Relaxed surfaces of PtAu2Pd6Hg9 (Cmmm)

Miller indices refer to the conventional cell with roughly a = 12.9 Å, b = 4.3 Å, c = 11.6 Å. A slab's termination, or an adsorbate's site, needn't be the most stable one. Unless it was free, the lattice is the bulk crystal's, which may come from another functional.

A (313) slab (10 Au, 45 Hg, 30 Pd and 5 Pt atoms), relaxed in r2SCAN:
90
Lattice="9.0915 0 0 0.005 14.8312 0 0 0 24.0219" pbc="T T F"
Hg 4.552 2.805 6.604
Hg 7.616 2.866 6.714
Hg 1.498 2.914 6.793
Hg 4.554 12.865 6.946
Hg 7.594 12.883 6.945
Hg 1.523 12.875 6.954
Pd 6.07 0.448 7.173
Pd 0.023 0.473 7.22
Pd 3.032 0.463 7.194
Hg 1.505 7.975 7.159
Hg 7.593 7.972 7.153
Hg 4.552 8.066 7.152
Au 3.039 5.285 7.415
Pd 0.013 10.418 7.381
Pd 2.999 10.427 7.372
Pd 6.097 10.429 7.365
Au 6.086 5.176 7.467
Pt 0.028 5.355 7.58
Hg 1.553 1.182 9.449
Hg 7.544 1.23 9.405
Hg 4.579 1.255 9.395
Pd 3.038 13.537 9.438
Pd 6.068 13.548 9.44
Pd 9.093 13.541 9.439
Hg 1.517 11.128 9.604
Hg 4.55 11.133 9.574
Hg 7.585 11.134 9.593
Hg 4.567 6.245 9.727
Hg 7.568 6.245 9.748
Pd 3.046 8.656 9.674
Pd 6.068 8.669 9.671
Pd 9.088 8.65 9.68
Au 9.067 3.637 9.765
Au 3.082 3.656 9.831
Hg 1.534 6.252 9.764
Pt 6.073 3.704 9.982
Hg 4.534 14.134 11.75
Hg 1.529 14.101 11.754
Hg 7.571 14.101 11.752
Pd 3.043 11.696 11.933
Pd 6.053 11.704 11.918
Pd 9.091 11.7 11.94
Au 6.026 1.837 12.049
Au 0.038 1.879 11.973
Pt 3.032 1.858 12.011
Hg 1.518 9.274 12.012
Hg 4.551 9.272 12.01
Hg 7.58 9.273 12.011
Pd 0.017 6.843 12.104
Pd 6.069 6.846 12.082
Pd 3.026 6.851 12.089
Hg 1.535 4.413 12.272
Hg 4.54 4.445 12.268
Hg 7.59 4.446 12.27
Pt 9.083 0.011 14.04
Au 2.982 0.059 14.191
Au 6.089 0.079 14.256
Pd 3.023 9.89 14.347
Pd 6.073 9.897 14.342
Hg 1.502 12.301 14.295
Hg 4.536 12.295 14.258
Hg 7.593 12.301 14.274
Hg 1.52 7.413 14.448
Hg 4.552 7.418 14.418
Hg 7.576 7.413 14.429
Pd 9.093 9.877 14.351
Hg 1.485 2.46 14.627
Hg 4.511 2.534 14.573
Hg 7.612 2.486 14.617
Pd 0.001 4.999 14.582
Pd 3.031 5.01 14.584
Pd 6.068 5.006 14.582
Pt 6.041 13.192 16.442
Pd 3.07 8.119 16.65
Pd 6.057 8.129 16.641
Au 3.031 13.261 16.607
Au 9.075 13.37 16.555
Pd 9.063 8.118 16.657
Pd 6.041 3.242 16.802
Pd 3.033 3.252 16.828
Pd 9.086 3.267 16.849
Hg 1.517 10.48 16.869
Hg 4.565 10.571 16.863
Hg 7.568 10.574 16.869
Hg 1.515 5.681 17.076
Hg 4.546 5.671 17.068
Hg 7.567 5.664 17.077
Hg 4.566 0.801 17.229
Hg 7.54 0.849 17.308
Hg 1.512 0.91 17.418

A (010) slab (10 Au, 45 Hg, 30 Pd and 5 Pt atoms), relaxed in r2SCAN:
90
Lattice="11.718 0 0 0 12.8538 0 0 0 22.8538" pbc="T T F"
Hg 2.087 0 6.793
Hg 9.631 0 6.793
Hg 5.859 0 6.864
Hg 1.968 4.338 6.929
Hg 5.859 4.295 6.907
Hg 9.75 4.338 6.929
Hg 1.968 8.515 6.929
Hg 9.75 8.515 6.929
Hg 5.859 8.559 6.907
Pd 3.922 2.168 7.242
Pd 7.796 2.168 7.242
Pd 3.922 10.686 7.242
Pd 7.796 10.686 7.242
Au 0 2.036 7.321
Pd 3.93 6.427 7.313
Pd 7.788 6.427 7.313
Au 0 10.818 7.321
Pt 0 6.427 7.566
Pd 4.005 0 9.217
Pd 7.712 0 9.217
Hg 5.859 2.136 9.228
Pd 3.971 4.258 9.219
Pd 7.747 4.258 9.219
Pd 3.971 8.596 9.219
Pd 7.747 8.596 9.219
Hg 5.859 10.718 9.228
Hg 2.067 2.07 9.256
Hg 9.651 2.07 9.256
Hg 5.859 6.427 9.272
Hg 2.067 10.784 9.256
Hg 9.651 10.784 9.256
Hg 2.09 6.427 9.353
Hg 9.628 6.427 9.353
Au 0 4.277 9.459
Au 0 8.577 9.459
Pt 0 0 9.619
Hg 2.204 0 11.427
Hg 5.859 0 11.427
Hg 9.514 0 11.427
Pd 4.028 2.146 11.427
Pd 7.69 2.146 11.427
Au 0 2.194 11.427
Hg 2.195 4.256 11.427
Hg 5.859 4.277 11.427
Hg 9.523 4.256 11.427
Pt 0 6.427 11.427
Pd 4.016 6.427 11.427
Pd 7.702 6.427 11.427
Hg 2.195 8.598 11.427
Hg 5.859 8.576 11.427
Hg 9.523 8.598 11.427
Au 0 10.66 11.427
Pd 4.028 10.708 11.427
Pd 7.69 10.708 11.427
Pt 0 0 13.235
Au 0 4.277 13.395
Au 0 8.577 13.395
Hg 2.09 6.427 13.501
Hg 9.628 6.427 13.501
Pd 4.005 0 13.637
Pd 7.712 0 13.637
Hg 2.067 2.07 13.598
Hg 5.859 2.136 13.626
Hg 9.651 2.07 13.598
Pd 3.971 4.258 13.635
Pd 7.747 4.258 13.635
Hg 5.859 6.427 13.582
Pd 3.971 8.596 13.635
Pd 7.747 8.596 13.635
Hg 5.859 10.718 13.626
Hg 2.067 10.784 13.598
Hg 9.651 10.784 13.598
Pt 0 6.427 15.288
Au 0 2.036 15.533
Pd 3.93 6.427 15.541
Pd 7.788 6.427 15.541
Au 0 10.818 15.533
Pd 3.922 2.168 15.612
Pd 7.796 2.168 15.612
Pd 3.922 10.686 15.612
Pd 7.796 10.686 15.612
Hg 1.968 4.338 15.924
Hg 5.859 4.295 15.947
Hg 9.75 4.338 15.924
Hg 1.968 8.515 15.924
Hg 9.75 8.515 15.924
Hg 5.859 8.559 15.947
Hg 5.859 0 15.989
Hg 2.087 0 16.061
Hg 9.631 0 16.061

A (110) slab (12 Au, 54 Hg, 36 Pd and 6 Pt atoms), relaxed in r2SCAN:
108
Lattice="6.7749 0 0 0 23.4359 0 0 0 26.4801" pbc="T T F"
Hg 0.649 16.048 6.45
Hg 0.649 19.106 6.45
Hg 0.938 5.859 7.153
Au 3.479 0.137 8.121
Au 3.479 11.581 8.121
Pd 2.813 15.601 8.063
Pd 2.813 19.553 8.063
Pd 2.794 4.078 8.189
Pd 2.794 7.64 8.189
Hg 4.9 13.901 8.218
Hg 4.782 17.577 8.236
Hg 4.9 21.253 8.218
Hg 4.937 2.425 8.33
Hg 4.863 5.859 8.339
Hg 4.937 9.293 8.33
Hg 1.347 1.832 8.44
Hg 1.347 9.886 8.44
Hg 1.411 13.346 8.533
Hg 1.411 21.808 8.533
Pd 6.76 15.662 9.153
Pd 6.76 19.492 9.153
Pd 0.078 4.107 9.323
Pd 0.078 7.611 9.323
Pt 6.213 0.081 9.357
Pt 6.213 11.637 9.357
Hg 1.989 17.577 9.704
Hg 2.135 5.859 10.108
Pd 4.15 15.673 10.444
Pd 4.15 19.481 10.444
Pd 4.205 4.009 10.646
Pd 4.205 7.709 10.646
Au 3.929 0.085 10.842
Au 3.929 11.633 10.842
Hg 6.093 17.577 11.101
Hg 6.192 13.748 11.178
Hg 6.192 21.406 11.178
Hg 6.247 2.121 11.285
Hg 6.247 9.597 11.285
Hg 6.133 5.859 11.381
Pd 1.351 15.711 11.742
Pd 1.351 19.443 11.742
Au 1.308 0.03 11.844
Au 1.308 11.688 11.844
Pd 1.373 4.016 12.051
Pd 1.373 7.702 12.051
Hg 3.278 13.847 12.347
Hg 3.278 21.307 12.347
Hg 3.383 17.577 12.385
Hg 3.328 2.17 12.529
Hg 3.328 9.548 12.529
Hg 3.447 5.859 12.717
Pd 5.39 15.636 13.114
Pd 5.39 19.518 13.114
Pt 5.419 0 13.24
Pt 5.419 11.718 13.24
Pd 5.447 3.918 13.366
Pd 5.447 7.8 13.366
Hg 0.616 17.577 13.763
Hg 0.734 13.888 13.952
Hg 0.734 21.266 13.952
Hg 0.784 2.129 14.133
Hg 0.679 5.859 14.095
Hg 0.784 9.589 14.133
Pd 2.689 15.734 14.429
Pd 2.689 19.42 14.429
Au 2.754 11.748 14.636
Au 2.754 23.406 14.636
Pd 2.711 3.993 14.739
Pd 2.711 7.725 14.739
Hg 4.704 17.577 15.1
Hg 4.59 13.839 15.195
Hg 4.59 21.315 15.195
Hg 4.645 2.03 15.302
Hg 4.645 9.688 15.302
Hg 4.744 5.859 15.379
Au 0.133 11.803 15.638
Au 0.133 23.351 15.638
Pd 6.632 15.727 15.834
Pd 6.632 19.427 15.834
Pd 6.687 3.955 16.036
Pd 6.687 7.763 16.036
Hg 1.927 17.577 16.372
Hg 2.074 5.859 16.776
Pt 4.625 11.799 17.123
Pt 4.625 23.355 17.123
Pd 3.984 15.825 17.157
Pd 3.984 19.329 17.157
Pd 4.077 3.944 17.327
Pd 4.077 7.774 17.327
Hg 2.651 1.628 17.947
Hg 2.651 10.09 17.947
Hg 2.715 13.55 18.04
Hg 2.715 21.604 18.04
Hg 5.974 17.577 18.142
Hg 6.055 5.859 18.245
Hg 5.901 14.143 18.15
Hg 5.901 21.011 18.15
Hg 5.937 2.183 18.262
Hg 5.937 9.535 18.262
Pd 1.268 15.796 18.291
Pd 1.268 19.358 18.291
Pd 1.25 3.883 18.417
Pd 1.25 7.835 18.417
Au 0.584 11.855 18.359
Au 0.584 23.299 18.359
Hg 3.124 17.577 19.327
Hg 3.413 4.33 20.031
Hg 3.413 7.388 20.031
